Relaxed structures: Fm-3m PbSe(111) on F-43m InP(111)B

4 cells of PbSe(111) on 4 of InP(111)B, with [01-1] along [10-1]; the film is strained by −4.2% and −4.2% in the plane and +5.4% along its normal. The learned potential PET-MAD placed the film on the substrate, for up to three pairs of terminations. DFT then relaxed up to 6 Å on each side of the interface, with the rest of the substrate held and the rest of the film rigid, and the same atoms of each slab alone.

The interface (28 In, 28 P, 28 Pb and 28 Se atoms), relaxed in r2SCAN+rVV10:
112
Lattice="8.3241 0 0 -4.162 7.2089 0 0 0 61.44" pbc="T T F"
In 4.173 2.575 6.622
In -2.222 5.916 6.621
In 2.248 5.921 6.62
P 0.015 0.289 6.738
P -1.818 3.456 6.737
P 1.844 3.461 6.734
P 0.013 7.205 6.806
In 0.009 0.018 9.325
In -2.058 3.595 9.325
In 2.071 3.595 9.323
In 0.01 7.208 9.415
P 2.083 1.206 10.213
P 6.259 1.204 10.214
P 0.007 4.796 10.214
P 4.169 4.805 10.194
In 2.081 1.202 12.754
In 6.243 1.202 12.754
In 0 4.806 12.754
In 4.162 4.806 12.754
P 0 2.403 13.603
P 4.162 2.403 13.603
P -2.081 6.007 13.603
P 2.081 6.007 13.603
In 0 2.403 16.152
In 4.162 2.403 16.152
In -2.081 6.007 16.152
In 2.081 6.007 16.152
P 0 0 17.002
P 4.162 0 17.002
P -2.081 3.604 17.002
P 2.081 3.604 17.002
In 0 0 19.55
In 4.162 0 19.55
In -2.081 3.604 19.55
In 2.081 3.604 19.55
P 2.081 1.202 20.4
P 6.243 1.202 20.4
P 0 4.806 20.4
P 4.162 4.806 20.4
In 2.081 1.202 22.949
In 6.243 1.202 22.949
In 0 4.806 22.949
In 4.162 4.806 22.949
P 2.081 6.007 23.718
P 4.162 2.403 23.781
P -2.081 6.007 23.781
P 0.006 2.399 23.905
In 2.06 6.019 26.229
In 4.107 2.377 26.32
In -2.086 6.066 26.321
In 0.042 2.377 26.525
P 0.026 7.193 27.272
P 2.173 3.715 27.358
P 6.147 3.659 27.351
P 4.112 7.073 27.358
Pb 6.102 1.276 29.243
Pb -0.136 4.888 29.243
In 4.055 4.866 29.209
Se 3.997 2.553 30.771
Se -2.295 6.072 30.771
Se 2.067 6.015 30.86
Se -0.065 2.439 30.964
Pb 6.095 3.688 32.575
Pb 4.007 0.088 32.791
Pb 8.207 0.086 32.778
Pb 1.947 3.66 32.778
Se 1.97 1.264 34.576
Se 6.098 1.255 34.566
Se -0.12 4.903 34.566
Se 4.046 4.871 34.665
Pb -0.126 2.474 36.446
Pb 4.036 2.474 36.446
Pb -2.207 6.079 36.446
Pb 1.955 6.079 36.446
Se 4.036 0.071 38.315
Se 8.198 0.071 38.315
Se 1.955 3.676 38.315
Se 6.117 3.676 38.315
Pb 1.955 1.273 40.185
Pb 6.117 1.273 40.185
Pb -0.126 4.877 40.185
Pb 4.036 4.877 40.185
Se -0.126 2.474 42.055
Se 4.036 2.474 42.055
Se -2.207 6.079 42.055
Se 1.955 6.079 42.055
Pb 4.036 0.071 43.924
Pb 8.198 0.071 43.924
Pb 1.955 3.676 43.924
Pb 6.117 3.676 43.924
Se 1.955 1.273 45.794
Se 6.117 1.273 45.794
Se -0.126 4.877 45.794
Se 4.036 4.877 45.794
Pb -0.126 2.474 47.664
Pb 4.036 2.474 47.664
Pb -2.207 6.079 47.664
Pb 1.955 6.079 47.664
Se 4.018 0.084 49.477
Se 6.099 3.688 49.477
Se 8.216 0.064 49.586
Se 1.973 3.668 49.586
Pb 1.983 1.263 51.302
Pb 4.064 4.867 51.302
Pb 6.15 1.258 51.537
Pb -0.093 4.863 51.537
Se -0.123 2.478 53.237
Se 1.958 6.083 53.237
Se 4.046 2.474 53.426
Se -2.198 6.078 53.426
Pb 4.158 0.006 54.812
Pb -2.085 3.611 54.812

The strained slab of Fm-3m PbSe(111) alone (28 Pb and 28 Se atoms), relaxed in r2SCAN+rVV10:
56
Lattice="8.3241 0 0 -4.162 7.2089 0 0 0 40.32" pbc="T T F"
Pb 6.025 1.323 7.515
Pb -0.218 4.928 7.515
Se -0.055 2.431 8.831
Se 2.026 6.035 8.831
Se 4.022 2.479 9.031
Se -2.22 6.084 9.032
Pb 4.021 0.077 10.718
Pb 6.102 3.682 10.718
Pb 8.194 0.07 10.941
Pb 1.951 3.674 10.941
Se 1.978 1.255 12.629
Se 4.059 4.86 12.629
Se 6.148 1.25 12.761
Se -0.095 4.855 12.761
Pb -0.102 2.454 14.551
Pb 4.06 2.454 14.551
Pb -2.183 6.059 14.551
Pb 1.979 6.059 14.551
Se 4.06 0.051 16.421
Se 8.222 0.051 16.421
Se 1.979 3.656 16.421
Se 6.141 3.656 16.421
Pb 1.979 1.253 18.29
Pb 6.141 1.253 18.29
Pb -0.102 4.857 18.29
Pb 4.06 4.857 18.29
Se -0.102 2.454 20.16
Se 4.06 2.454 20.16
Se -2.183 6.059 20.16
Se 1.979 6.059 20.16
Pb 4.06 0.051 22.03
Pb 8.222 0.051 22.03
Pb 1.979 3.656 22.03
Pb 6.141 3.656 22.03
Se 1.979 1.253 23.899
Se 6.141 1.253 23.899
Se -0.102 4.857 23.899
Se 4.06 4.857 23.899
Pb -0.102 2.454 25.769
Pb 4.06 2.454 25.769
Pb -2.183 6.059 25.769
Pb 1.979 6.059 25.769
Se 4.043 0.064 27.582
Se 6.124 3.668 27.582
Se 8.241 0.044 27.691
Se 1.998 3.648 27.691
Pb 2.008 1.243 29.407
Pb 4.089 4.847 29.407
Pb 6.175 1.239 29.642
Pb -0.068 4.843 29.642
Se -0.099 2.459 31.343
Se 1.982 6.063 31.343
Se 4.07 2.454 31.531
Se -2.173 6.058 31.531
Pb -2.06 3.591 32.917
Pb 0.02 7.195 32.917
